Relaxed structures from a DFT study of Zn on Mo's site in free-standing monolayer 2H-MoSe2

They can include metastable forms and reference structures, such as a clean host or a free molecule. Learned potentials proposed many of the starting structures, and made any amorphous part.

A slab (Mo35Se72Zn, charge +2), relaxed in r2SCAN+rVV10:
108
Lattice="19.822 0 0 -9.911 17.1663 0 0 0 19" pbc="T T F"
Se -8.004 16.087 7.685
Se 7.996 16.083 7.673
Se -6.523 13.271 7.833
Se 6.521 13.27 7.829
Se 9.911 13.331 7.797
Se 3.277 1.927 7.949
Se 6.608 1.924 7.923
Se 9.909 1.916 7.921
Se 13.211 1.925 7.92
Se 16.543 1.929 7.942
Se 4.956 4.765 7.936
Se 8.259 4.767 7.925
Se 11.561 4.767 7.924
Se 14.863 4.767 7.933
Se -3.303 7.624 7.93
Se -0.001 7.627 7.941
Se 3.301 7.623 7.931
Se 6.603 7.612 7.912
Se 9.91 7.612 7.906
Se 13.217 7.613 7.911
Se -4.936 10.46 7.899
Se -1.645 10.476 7.917
Se 1.643 10.475 7.917
Se 4.934 10.459 7.898
Se 8.25 10.459 7.87
Se 11.57 10.46 7.871
Se -3.269 13.331 7.894
Se -0.001 13.342 7.91
Se 3.266 13.33 7.891
Se -4.866 16.204 7.87
Se -1.632 16.215 7.912
Se 1.63 16.215 7.911
Se 4.861 16.203 7.865
Se 0 1.978 7.985
Se -1.654 4.793 7.961
Se 1.653 4.791 7.964
Zn 9.902 16.912 8.983
Mo -8.184 14.252 9.428
Mo 8.182 14.252 9.424
Mo 6.603 11.422 9.535
Mo 9.91 11.444 9.501
Mo 13.217 11.423 9.537
Mo -4.934 14.29 9.529
Mo 4.933 14.29 9.525
Mo -6.511 17.135 9.524
Mo 6.509 17.136 9.513
Mo 6.63 0.005 9.57
Mo 9.91 0.007 9.579
Mo 13.191 0.005 9.567
Mo 4.957 2.86 9.599
Mo 8.261 2.861 9.586
Mo 11.559 2.861 9.585
Mo 14.864 2.86 9.595
Mo -0.001 5.742 9.623
Mo 3.32 5.732 9.605
Mo 6.61 5.722 9.588
Mo 9.91 5.721 9.58
Mo 13.211 5.722 9.587
Mo 16.501 5.732 9.603
Mo -1.655 8.586 9.593
Mo 1.653 8.585 9.593
Mo 4.963 8.575 9.577
Mo 8.258 8.579 9.559
Mo 11.563 8.579 9.559
Mo 14.857 8.575 9.577
Mo -3.3 11.435 9.566
Mo -0.001 11.441 9.578
Mo 3.298 11.435 9.564
Mo -1.645 14.301 9.569
Mo 1.643 14.301 9.568
Mo -1.659 2.935 9.665
Mo 1.657 2.933 9.668
Se -8.269 16.23 11.012
Se 8.276 16.234 11
Se 9.909 13.408 11.095
Se 6.616 1.902 11.248
Se 9.911 1.908 11.248
Se 13.205 1.902 11.245
Se 16.515 1.865 11.246
Se 8.265 4.771 11.246
Se 11.556 4.77 11.245
Se 6.62 7.636 11.239
Se 9.91 7.638 11.226
Se 13.2 7.636 11.239
Se -4.966 10.492 11.221
Se -1.657 10.499 11.241
Se 1.655 10.499 11.241
Se 4.965 10.493 11.22
Se 8.276 10.506 11.194
Se 11.543 10.505 11.194
Se -6.611 13.343 11.17
Se -3.305 13.345 11.217
Se 3.305 13.346 11.215
Se 6.609 13.344 11.166
Se 0 13.35 11.235
Se -4.917 16.185 11.21
Se -1.644 16.207 11.236
Se 1.644 16.207 11.235
Se 4.92 16.186 11.205
Se 3.306 1.866 11.252
Se -0.002 2.081 11.327
Se -1.682 4.842 11.296
Se 1.679 4.842 11.297
Se 4.971 4.767 11.26
Se 14.85 4.766 11.258
Se -3.32 7.648 11.253
Se 3.318 7.648 11.254
Se -0.001 7.66 11.266

A slab (Mo35Se72Zn, charge +2), relaxed in r2SCAN+rVV10:
108
Lattice="19.822 0 0 -9.911 17.1663 0 0 0 19" pbc="T T F"
Se 7.928 16.024 7.635
Se 16.52 1.943 7.938
Se 0.004 2.095 7.942
Se 6.521 13.249 7.902
Se 9.94 13.331 7.924
Se -8.074 16.112 7.912
Se 4.826 16.19 7.906
Se 6.6 1.915 8.035
Se 9.894 1.913 8.013
Se 13.189 1.924 7.978
Se -1.664 4.843 7.995
Se 1.67 4.815 8.031
Se 4.958 4.756 8.037
Se 8.252 4.764 8.024
Se 11.55 4.771 8.008
Se 14.851 4.784 7.991
Se -3.311 7.644 8.01
Se 0 7.647 8.018
Se 3.305 7.63 8.021
Se 6.603 7.609 8.012
Se 9.908 7.614 8.006
Se 13.209 7.624 8.002
Se -4.944 10.473 8.007
Se -1.652 10.488 8.012
Se 1.64 10.48 8.007
Se 4.935 10.455 7.99
Se 8.259 10.456 7.972
Se 11.57 10.466 7.985
Se -6.541 13.295 7.982
Se -3.284 13.34 8.013
Se -0.013 13.344 8.006
Se 3.256 13.323 7.969
Se -4.898 16.204 8.022
Se -1.646 16.212 8.018
Se 1.614 16.212 7.991
Se 3.282 1.897 8.071
Zn 9.729 17.036 8.857
Mo 8.185 14.238 9.49
Mo 6.512 17.136 9.497
Mo 13.193 0.007 9.629
Mo 14.861 2.859 9.629
Mo -1.668 2.951 9.649
Mo 6.603 11.421 9.625
Mo 9.907 11.439 9.619
Mo -8.187 14.244 9.623
Mo 4.933 14.291 9.586
Mo 6.633 0.004 9.69
Mo 9.91 0.006 9.673
Mo 1.652 2.944 9.72
Mo 4.952 2.857 9.71
Mo 8.258 2.861 9.688
Mo 11.557 2.86 9.662
Mo -0.005 5.749 9.681
Mo 3.32 5.74 9.694
Mo 6.607 5.719 9.688
Mo 9.907 5.719 9.675
Mo 13.209 5.722 9.664
Mo 16.498 5.735 9.664
Mo -1.657 8.589 9.677
Mo 1.653 8.589 9.68
Mo 4.961 8.577 9.673
Mo 8.255 8.577 9.659
Mo 11.561 8.577 9.661
Mo 14.854 8.575 9.67
Mo -3.3 11.435 9.674
Mo -0.001 11.442 9.672
Mo 3.298 11.437 9.652
Mo 13.216 11.42 9.658
Mo -4.933 14.286 9.672
Mo -1.645 14.302 9.678
Mo 1.644 14.302 9.652
Mo -6.531 17.123 9.708
Se 8.366 16.274 10.947
Se 16.536 1.853 11.241
Se 6.607 13.36 11.236
Se 9.878 13.397 11.226
Se 4.961 16.203 11.24
Se 9.92 1.91 11.338
Se 13.224 1.904 11.303
Se -0.013 2.023 11.296
Se 14.856 4.749 11.315
Se -1.681 4.812 11.336
Se 8.265 4.771 11.346
Se 11.562 4.764 11.328
Se -3.317 7.634 11.332
Se 6.616 7.635 11.338
Se 9.908 7.631 11.326
Se 13.203 7.623 11.33
Se -0.005 7.651 11.343
Se 3.313 7.651 11.347
Se -4.96 10.478 11.329
Se -1.651 10.491 11.338
Se 1.658 10.5 11.331
Se 4.963 10.499 11.312
Se 8.263 10.501 11.298
Se 11.54 10.493 11.308
Se -6.589 13.31 11.323
Se -3.289 13.336 11.338
Se 0.011 13.351 11.33
Se 3.315 13.356 11.293
Se -8.178 16.155 11.263
Se -1.629 16.207 11.344
Se 1.662 16.212 11.314
Se 3.285 1.892 11.365
Se 6.617 1.907 11.359
Se 1.663 4.84 11.363
Se 4.962 4.774 11.36
Se -4.889 16.183 11.355

A slab (Mo35Se72Zn, charge +2), relaxed in r2SCAN+rVV10:
108
Lattice="19.822 0 0 -9.911 17.1663 0 0 0 19" pbc="T T F"
Se -7.99 16.082 7.669
Se 8 16.087 7.683
Se -6.521 13.27 7.831
Se 6.521 13.272 7.834
Se 9.91 13.332 7.799
Se 3.278 1.932 7.945
Se 6.61 1.927 7.924
Se 9.911 1.918 7.924
Se 13.212 1.927 7.925
Se 4.957 4.769 7.937
Se 8.26 4.769 7.928
Se 11.562 4.769 7.928
Se 14.864 4.767 7.939
Se -3.302 7.626 7.935
Se 0 7.629 7.946
Se 3.302 7.626 7.934
Se 6.604 7.615 7.915
Se 9.911 7.614 7.91
Se 13.218 7.614 7.915
Se -4.935 10.46 7.902
Se -1.644 10.477 7.921
Se 1.643 10.478 7.92
Se 4.935 10.462 7.902
Se 8.25 10.461 7.874
Se 11.571 10.46 7.873
Se -3.267 13.332 7.895
Se 0 13.343 7.913
Se 3.267 13.333 7.896
Se -4.86 16.204 7.867
Se -1.631 16.216 7.914
Se 1.63 16.216 7.914
Se 4.864 16.206 7.871
Se 16.544 1.93 7.951
Se -0.001 1.984 7.987
Se -1.654 4.794 7.968
Se 1.652 4.796 7.966
Zn 9.921 16.912 8.964
Mo -8.182 14.253 9.426
Mo 8.182 14.253 9.429
Mo 6.604 11.425 9.539
Mo 9.911 11.445 9.504
Mo 13.218 11.424 9.538
Mo -4.934 14.292 9.528
Mo 4.933 14.292 9.53
Mo -6.509 17.137 9.514
Mo 6.51 17.137 9.524
Mo 6.63 0.007 9.57
Mo 9.91 0.009 9.582
Mo 13.19 0.007 9.571
Mo 4.957 2.862 9.599
Mo 8.262 2.863 9.588
Mo 11.559 2.863 9.589
Mo 14.864 2.861 9.602
Mo 0 5.745 9.627
Mo 3.32 5.734 9.607
Mo 6.61 5.724 9.591
Mo 9.911 5.723 9.584
Mo 13.211 5.724 9.592
Mo 16.501 5.735 9.609
Mo -1.654 8.587 9.597
Mo 1.654 8.588 9.597
Mo 4.964 8.577 9.581
Mo 8.258 8.581 9.562
Mo 11.564 8.581 9.562
Mo 14.858 8.577 9.581
Mo -3.299 11.437 9.568
Mo 0 11.443 9.581
Mo 3.298 11.437 9.568
Mo -1.644 14.303 9.571
Mo 1.643 14.303 9.572
Mo -1.659 2.935 9.671
Mo 1.658 2.938 9.669
Se -8.279 16.237 10.997
Se 8.27 16.234 11.008
Se 9.912 13.411 11.096
Se 3.305 1.865 11.249
Se 6.615 1.904 11.248
Se 13.205 1.903 11.25
Se 8.265 4.772 11.249
Se 11.556 4.772 11.249
Se 6.621 7.638 11.242
Se 9.911 7.64 11.229
Se 13.2 7.638 11.242
Se -4.966 10.495 11.224
Se -1.656 10.501 11.245
Se 1.656 10.501 11.245
Se 4.965 10.495 11.224
Se 8.277 10.508 11.197
Se 11.545 10.508 11.197
Se -6.611 13.347 11.169
Se -3.306 13.348 11.218
Se 3.304 13.348 11.219
Se 6.609 13.347 11.172
Se -0.001 13.352 11.238
Se -4.922 16.188 11.207
Se -1.645 16.209 11.238
Se 1.643 16.209 11.238
Se 4.916 16.187 11.211
Se 9.91 1.91 11.251
Se 16.515 1.867 11.254
Se 0.002 2.082 11.331
Se -1.681 4.844 11.301
Se 1.681 4.844 11.301
Se 4.971 4.768 11.261
Se 14.85 4.769 11.263
Se -3.319 7.65 11.258
Se 0 7.662 11.27
Se 3.319 7.65 11.257

A slab (Mo35Se72Zn, charge +2, net moment 2 μB), relaxed in r2SCAN+rVV10:
108
Lattice="19.822 0 0 -9.911 17.1663 0 0 0 19" pbc="T T F"
Se 6.597 1.913 7.839
Se 9.911 1.91 7.834
Se 13.224 1.913 7.838
Se 0.001 2.098 7.824
Se 4.958 4.767 7.836
Se 8.259 4.761 7.84
Se 11.564 4.762 7.84
Se 14.865 4.767 7.836
Se -1.668 4.856 7.826
Se 1.67 4.857 7.825
Se 6.608 7.617 7.836
Se 9.911 7.611 7.837
Se 13.214 7.618 7.836
Se -3.311 7.652 7.838
Se 0 7.671 7.837
Se 3.312 7.653 7.838
Se -4.953 10.484 7.836
Se -1.652 10.507 7.837
Se 1.652 10.507 7.837
Se 4.953 10.483 7.836
Se 8.254 10.457 7.837
Se 11.568 10.459 7.838
Se -6.583 13.313 7.817
Se 6.581 13.309 7.817
Se 9.911 13.297 7.836
Se -3.3 13.353 7.841
Se 0 13.362 7.836
Se 3.299 13.352 7.841
Se -4.941 16.196 7.822
Se -1.654 16.222 7.842
Se 1.654 16.222 7.842
Se 4.94 16.196 7.824
Se 3.265 1.9 7.856
Se 16.555 1.902 7.852
Se -8.247 16.147 7.872
Se 8.239 16.14 7.864
Mo 6.592 0.006 9.499
Mo 9.911 0.014 9.499
Mo 13.229 0.008 9.499
Zn -0.002 0.15 9.495
Mo 4.943 2.863 9.5
Mo 8.258 2.853 9.499
Mo 11.564 2.854 9.499
Mo 14.879 2.862 9.499
Mo -1.659 2.992 9.502
Mo 1.66 2.996 9.505
Mo -3.319 5.748 9.5
Mo 3.32 5.749 9.499
Mo 6.603 5.716 9.499
Mo 9.911 5.711 9.499
Mo 13.219 5.716 9.499
Mo 0.001 5.771 9.5
Mo -1.655 8.606 9.499
Mo 1.656 8.606 9.499
Mo 4.964 8.583 9.499
Mo 8.258 8.56 9.499
Mo 11.565 8.561 9.499
Mo 14.858 8.584 9.499
Mo -3.306 11.446 9.498
Mo 3.307 11.446 9.499
Mo 6.603 11.422 9.499
Mo 9.91 11.399 9.498
Mo 13.22 11.425 9.499
Mo 0 11.459 9.499
Mo 8.225 14.194 9.496
Mo 11.595 14.193 9.498
Mo -4.962 14.302 9.498
Mo -1.65 14.312 9.498
Mo 1.65 14.312 9.498
Mo 4.961 14.3 9.498
Mo -6.557 17.129 9.5
Mo 6.563 17.127 9.496
Se 3.267 1.9 11.148
Se 16.554 1.9 11.146
Se -8.248 16.149 11.123
Se 8.248 16.147 11.123
Se 6.598 1.912 11.159
Se 9.911 1.91 11.164
Se 13.224 1.912 11.16
Se 0.002 2.104 11.183
Se 4.958 4.767 11.163
Se 8.259 4.761 11.158
Se 11.563 4.761 11.158
Se 14.864 4.767 11.162
Se -1.669 4.858 11.175
Se 1.671 4.862 11.177
Se 6.609 7.618 11.162
Se 9.911 7.611 11.161
Se 13.214 7.618 11.162
Se -3.312 7.653 11.16
Se 0 7.672 11.162
Se 3.312 7.653 11.161
Se -4.953 10.484 11.161
Se -1.652 10.508 11.161
Se 1.652 10.508 11.161
Se 4.953 10.483 11.161
Se 8.255 10.458 11.16
Se 11.568 10.459 11.16
Se -6.583 13.314 11.179
Se 6.583 13.311 11.178
Se 9.91 13.298 11.159
Se -3.3 13.353 11.155
Se 0 13.363 11.161
Se 3.299 13.353 11.156
Se -4.94 16.195 11.176
Se -1.653 16.222 11.155
Se 1.654 16.222 11.155
Se 4.942 16.197 11.171

A slab (Mo35Se72Zn, charge +2, net moment 4 μB), relaxed in r2SCAN+rVV10:
108
Lattice="19.822 0 0 -9.911 17.1663 0 0 0 19" pbc="T T F"
Se 3.322 1.923 7.847
Se 6.622 1.915 7.841
Se 9.914 1.913 7.835
Se 13.215 1.915 7.839
Se -1.653 4.834 7.808
Se 1.666 4.831 7.814
Se 4.969 4.782 7.84
Se 8.266 4.772 7.84
Se 11.564 4.77 7.843
Se 14.862 4.768 7.84
Se -3.31 7.637 7.845
Se 3.311 7.644 7.838
Se 6.613 7.628 7.838
Se 9.913 7.625 7.84
Se 13.213 7.627 7.836
Se 0.001 7.652 7.843
Se -4.955 10.486 7.841
Se -1.653 10.497 7.838
Se 1.648 10.495 7.839
Se 4.948 10.48 7.838
Se 8.256 10.475 7.84
Se 11.565 10.477 7.841
Se -6.58 13.332 7.819
Se 3.286 13.342 7.843
Se 6.562 13.311 7.813
Se 9.909 13.33 7.846
Se -3.297 13.35 7.845
Se -0.005 13.353 7.837
Se -4.923 16.202 7.818
Se -1.646 16.218 7.841
Se 1.644 16.217 7.844
Se 4.9 16.183 7.807
Se 16.541 1.897 7.855
Se 0.009 2.014 7.884
Se -8.225 16.195 7.887
Se 8.174 16.154 7.885
Mo 3.4 0.004 9.5
Mo 6.614 0.003 9.5
Mo 9.91 0.013 9.5
Mo 13.218 0.004 9.5
Zn 19.786 0.03 9.497
Mo 4.976 2.877 9.501
Mo 8.271 2.866 9.501
Mo 11.564 2.857 9.5
Mo 14.868 2.862 9.5
Mo -1.677 2.995 9.501
Mo 1.717 2.978 9.501
Mo -3.303 5.721 9.501
Mo 0 5.739 9.501
Mo 3.313 5.743 9.501
Mo 6.615 5.728 9.501
Mo 9.913 5.723 9.501
Mo 13.22 5.726 9.501
Mo -1.656 8.596 9.501
Mo 1.658 8.593 9.501
Mo 4.961 8.582 9.501
Mo 8.26 8.577 9.501
Mo 11.566 8.574 9.501
Mo 14.856 8.581 9.501
Mo -6.605 11.44 9.501
Mo -3.304 11.441 9.501
Mo -0.003 11.448 9.501
Mo 3.3 11.438 9.501
Mo 6.595 11.429 9.5
Mo 9.909 11.422 9.501
Mo -8.213 14.223 9.5
Mo 8.192 14.193 9.5
Mo -4.956 14.307 9.501
Mo -1.647 14.31 9.501
Mo 1.641 14.305 9.5
Mo 4.944 14.3 9.5
Mo 6.479 17.124 9.499
Se 16.541 1.896 11.145
Se 0.009 2.014 11.117
Se -8.228 16.197 11.112
Se 8.176 16.156 11.112
Se 3.322 1.923 11.155
Se 6.622 1.915 11.161
Se 9.914 1.913 11.166
Se 13.215 1.914 11.161
Se -1.653 4.834 11.193
Se 1.666 4.83 11.188
Se 4.969 4.782 11.162
Se 8.266 4.772 11.162
Se 11.564 4.77 11.158
Se 14.862 4.767 11.161
Se -3.31 7.637 11.157
Se 3.311 7.644 11.164
Se 6.613 7.629 11.163
Se 9.913 7.625 11.162
Se 13.213 7.627 11.166
Se 0.001 7.652 11.159
Se -4.955 10.486 11.161
Se -1.653 10.497 11.164
Se 1.648 10.495 11.162
Se 4.949 10.48 11.163
Se 8.256 10.475 11.161
Se 11.565 10.477 11.161
Se -6.581 13.332 11.183
Se 3.287 13.343 11.158
Se 6.563 13.312 11.187
Se 9.909 13.331 11.154
Se -3.297 13.35 11.157
Se -0.004 13.353 11.164
Se -4.923 16.202 11.183
Se -1.646 16.218 11.16
Se 1.644 16.217 11.157
Se 4.9 16.184 11.193

A slab (Mo35Se72Zn, net moment 2 μB), relaxed in r2SCAN+rVV10:
108
Lattice="19.822 0 0 -9.911 17.1663 0 0 0 19" pbc="T T F"
Se 6.615 1.911 7.845
Se 9.918 1.908 7.847
Se 13.23 1.905 7.849
Se 0.021 2.039 7.833
Se -1.654 4.827 7.838
Se 1.671 4.836 7.832
Se 4.964 4.777 7.846
Se 8.266 4.767 7.847
Se 14.875 4.755 7.849
Se -3.308 7.641 7.847
Se 3.307 7.648 7.842
Se 6.61 7.627 7.847
Se 9.915 7.622 7.847
Se 13.217 7.622 7.847
Se -0.001 7.656 7.846
Se -4.954 10.486 7.844
Se -1.656 10.497 7.844
Se 1.643 10.495 7.845
Se 4.94 10.477 7.842
Se 8.255 10.477 7.845
Se 11.563 10.481 7.845
Se -6.591 13.331 7.834
Se -3.302 13.35 7.846
Se 3.279 13.338 7.846
Se 6.558 13.299 7.831
Se -0.009 13.351 7.845
Se 8.153 16.127 7.83
Se -8.215 16.186 7.823
Se -4.93 16.208 7.834
Se -1.648 16.212 7.844
Se 1.639 16.209 7.848
Se 4.902 16.185 7.837
Se 3.304 1.916 7.852
Se 16.572 1.877 7.879
Se 11.571 4.763 7.85
Se 9.904 13.345 7.85
Mo 6.62 -0.001 9.503
Mo 9.908 0.002 9.505
Zn 19.766 0.028 9.476
Mo 14.884 2.85 9.509
Mo 4.967 2.87 9.502
Mo 8.268 2.861 9.505
Mo 11.573 2.854 9.506
Mo -1.615 2.962 9.511
Mo 1.694 2.966 9.503
Mo -3.308 5.737 9.507
Mo 6.614 5.723 9.504
Mo 9.917 5.718 9.505
Mo 13.225 5.716 9.506
Mo 0.004 5.758 9.506
Mo 3.318 5.755 9.505
Mo -1.655 8.597 9.506
Mo 1.653 8.596 9.506
Mo 4.955 8.583 9.505
Mo 8.261 8.575 9.504
Mo 11.567 8.575 9.504
Mo 14.863 8.584 9.505
Mo -6.601 11.433 9.503
Mo -3.305 11.444 9.504
Mo -0.007 11.448 9.506
Mo 3.292 11.436 9.506
Mo 6.585 11.414 9.504
Mo 9.908 11.429 9.501
Mo 8.189 14.215 9.501
Mo -8.227 14.262 9.494
Mo -4.953 14.303 9.501
Mo -1.653 14.306 9.504
Mo 1.638 14.3 9.506
Mo 4.926 14.283 9.505
Mo 6.539 17.082 9.508
Mo -6.554 17.158 9.495
Mo 3.288 17.162 9.507
Se 3.303 1.911 11.148
Se 16.57 1.876 11.14
Se 9.907 13.349 11.147
Se 6.613 1.91 11.161
Se 9.917 1.908 11.164
Se 13.228 1.905 11.166
Se 0.021 2.04 11.175
Se -1.655 4.831 11.177
Se 1.673 4.833 11.177
Se 4.964 4.775 11.162
Se 8.266 4.767 11.162
Se 11.57 4.764 11.162
Se 14.875 4.757 11.165
Se -3.308 7.643 11.164
Se 3.308 7.648 11.168
Se 6.611 7.627 11.163
Se 9.915 7.624 11.162
Se 13.216 7.623 11.164
Se -0.001 7.656 11.166
Se -4.955 10.489 11.164
Se -1.657 10.498 11.166
Se 1.643 10.495 11.166
Se 4.941 10.477 11.168
Se 8.257 10.479 11.161
Se 11.563 10.483 11.161
Se -6.596 13.337 11.165
Se 3.28 13.338 11.166
Se 6.562 13.3 11.176
Se -3.305 13.351 11.16
Se -0.01 13.351 11.166
Se 8.159 16.129 11.17
Se -8.237 16.199 11.152
Se -4.937 16.209 11.165
Se -1.65 16.212 11.164
Se 1.638 16.209 11.165
Se 4.901 16.183 11.176

A slab (Mo35Se72Zn, net moment 2 μB), relaxed in r2SCAN+rVV10:
108
Lattice="19.822 0 0 -9.911 17.1663 0 0 0 19" pbc="T T F"
Se -8.034 16.081 7.674
Se 3.314 1.947 7.898
Se 6.635 1.915 7.938
Se 0.01 2.097 7.897
Se 4.969 4.792 7.947
Se 1.668 4.863 7.935
Se 8.246 10.468 7.949
Se 11.568 10.464 7.939
Se -6.551 13.285 7.882
Se -3.274 13.335 7.938
Se 6.537 13.295 7.943
Se 9.879 13.325 7.905
Se 8.115 16.117 7.921
Se -4.869 16.197 7.882
Se 9.933 1.908 7.972
Se 13.242 1.907 7.997
Se 14.879 4.744 7.995
Se -1.66 4.822 7.978
Se 8.275 4.769 7.963
Se 11.579 4.759 7.982
Se -3.304 7.636 7.977
Se 6.611 7.628 7.961
Se 9.918 7.615 7.963
Se 13.224 7.61 7.971
Se -0.002 7.658 7.971
Se 3.308 7.655 7.96
Se -4.941 10.47 7.951
Se -1.646 10.491 7.964
Se 1.645 10.495 7.969
Se 4.936 10.476 7.962
Se 0.004 13.348 7.966
Se 3.28 13.34 7.975
Se -1.625 16.21 7.952
Se 1.648 16.21 7.979
Se 4.91 16.193 7.986
Se 16.58 1.869 8.057
Zn -9.782 17.114 9.049
Mo -8.214 14.251 9.485
Mo -6.539 17.153 9.482
Mo 6.624 -0.001 9.591
Mo 9.909 0.001 9.629
Mo 4.969 2.868 9.581
Mo 8.27 2.86 9.616
Mo 11.575 2.855 9.643
Mo 1.696 2.973 9.576
Mo -3.309 5.744 9.646
Mo 6.616 5.723 9.616
Mo 9.92 5.717 9.628
Mo 13.226 5.715 9.641
Mo 0.006 5.762 9.63
Mo 3.32 5.755 9.614
Mo -4.957 8.585 9.627
Mo -1.653 8.598 9.633
Mo 1.655 8.597 9.629
Mo 4.958 8.582 9.624
Mo 8.263 8.575 9.616
Mo 11.569 8.574 9.616
Mo -6.598 11.43 9.591
Mo -3.302 11.443 9.612
Mo -0.005 11.447 9.629
Mo 3.293 11.434 9.631
Mo 6.587 11.413 9.617
Mo 9.912 11.429 9.584
Mo 8.186 14.212 9.59
Mo -4.945 14.299 9.561
Mo -1.649 14.305 9.613
Mo 1.639 14.299 9.636
Mo 4.925 14.28 9.637
Mo 3.283 17.16 9.649
Mo 14.888 2.849 9.669
Mo -1.614 2.972 9.678
Mo 6.533 17.078 9.688
Se -8.387 16.285 11.006
Se 3.295 1.877 11.19
Se 0.025 2.018 11.23
Se -6.618 13.37 11.213
Se 9.936 13.371 11.197
Se -4.979 16.214 11.212
Se 6.6 1.905 11.254
Se 9.907 1.907 11.288
Se 13.22 1.902 11.312
Se 16.572 1.879 11.312
Se 1.68 4.814 11.283
Se 4.963 4.758 11.261
Se 8.262 4.764 11.278
Se 11.566 4.767 11.294
Se 14.875 4.768 11.31
Se -1.65 4.854 11.319
Se 3.312 7.641 11.286
Se 6.616 7.624 11.278
Se 9.916 7.629 11.278
Se 13.213 7.633 11.287
Se -3.309 7.655 11.296
Se 0.005 7.658 11.292
Se -4.962 10.503 11.272
Se -1.661 10.505 11.287
Se 1.644 10.494 11.292
Se 4.949 10.476 11.288
Se 8.272 10.487 11.264
Se 11.563 10.497 11.255
Se 3.28 13.331 11.296
Se 6.58 13.3 11.29
Se -3.321 13.361 11.254
Se -0.018 13.352 11.288
Se 8.166 16.126 11.253
Se -1.666 16.213 11.272
Se 1.626 16.205 11.299
Se 4.88 16.169 11.326

A slab (Mo35Se72Zn, net moment 4 μB), relaxed in r2SCAN+rVV10:
108
Lattice="19.822 0 0 -9.911 17.1663 0 0 0 19" pbc="T T F"
Se 6.619 1.91 7.843
Se 9.916 1.908 7.841
Se 13.214 1.904 7.841
Se -1.651 4.804 7.824
Se 1.663 4.822 7.818
Se 4.965 4.777 7.842
Se 8.265 4.77 7.844
Se 11.567 4.767 7.843
Se 14.869 4.764 7.842
Se -3.308 7.634 7.84
Se -0.004 7.643 7.843
Se 3.305 7.638 7.84
Se 6.611 7.63 7.842
Se 9.914 7.628 7.843
Se 13.214 7.626 7.841
Se -4.955 10.484 7.841
Se -1.656 10.489 7.839
Se 1.641 10.488 7.839
Se 4.94 10.476 7.839
Se 8.256 10.485 7.842
Se 11.562 10.489 7.844
Se -6.578 13.334 7.819
Se -3.297 13.343 7.844
Se -0.009 13.345 7.838
Se 3.277 13.336 7.84
Se 6.555 13.304 7.827
Se 8.146 16.134 7.82
Se -4.911 16.194 7.814
Se -1.646 16.21 7.84
Se 1.633 16.205 7.838
Se 4.896 16.188 7.828
Se 3.313 1.915 7.857
Se 16.534 1.888 7.858
Se 0.035 1.977 7.863
Se 9.9 13.362 7.858
Se -8.211 16.211 7.89
Mo 9.907 0 9.5
Mo -1.662 2.941 9.499
Mo 4.975 2.872 9.501
Mo 8.268 2.86 9.5
Mo 11.565 2.859 9.499
Mo 14.866 2.856 9.498
Mo 1.695 2.971 9.5
Mo -3.302 5.731 9.499
Mo 0.003 5.738 9.499
Mo 3.31 5.74 9.5
Mo 6.613 5.727 9.5
Mo 9.916 5.722 9.5
Mo 13.218 5.721 9.499
Mo -1.658 8.589 9.499
Mo 1.65 8.588 9.5
Mo 4.954 8.579 9.5
Mo 8.26 8.581 9.5
Mo 11.566 8.581 9.5
Mo 14.863 8.581 9.5
Mo -6.6 11.442 9.5
Mo -3.304 11.437 9.5
Mo -0.008 11.441 9.5
Mo 3.288 11.432 9.5
Mo 6.585 11.419 9.5
Mo 9.907 11.437 9.5
Mo -8.196 14.241 9.499
Mo 8.173 14.232 9.499
Mo -4.947 14.302 9.5
Mo -1.65 14.302 9.5
Mo 1.634 14.297 9.499
Mo 4.922 14.283 9.499
Mo 6.514 17.122 9.498
Zn 9.792 17.149 9.493
Mo -6.491 17.151 9.5
Mo -3.291 17.16 9.5
Mo 3.275 17.157 9.499
Se 3.312 1.915 11.144
Se 16.533 1.888 11.139
Se 0.034 1.979 11.137
Se 9.899 13.363 11.141
Se -8.214 16.214 11.106
Se 6.62 1.909 11.158
Se 9.916 1.908 11.158
Se 13.215 1.904 11.157
Se -1.652 4.804 11.175
Se 1.663 4.823 11.182
Se 4.965 4.777 11.159
Se 8.266 4.77 11.157
Se 11.567 4.767 11.156
Se 14.869 4.764 11.155
Se -3.308 7.634 11.158
Se -0.004 7.643 11.157
Se 3.305 7.639 11.16
Se 6.611 7.63 11.159
Se 9.914 7.628 11.157
Se 13.214 7.626 11.158
Se -4.955 10.484 11.158
Se -1.656 10.489 11.161
Se 1.641 10.488 11.161
Se 4.939 10.476 11.161
Se 8.256 10.485 11.158
Se 11.562 10.489 11.156
Se -6.578 13.335 11.181
Se -3.297 13.343 11.156
Se -0.008 13.345 11.161
Se 3.277 13.336 11.159
Se 6.555 13.306 11.171
Se 8.149 16.138 11.173
Se -4.912 16.194 11.186
Se -1.645 16.21 11.159
Se 1.634 16.205 11.16
Se 4.897 16.189 11.169
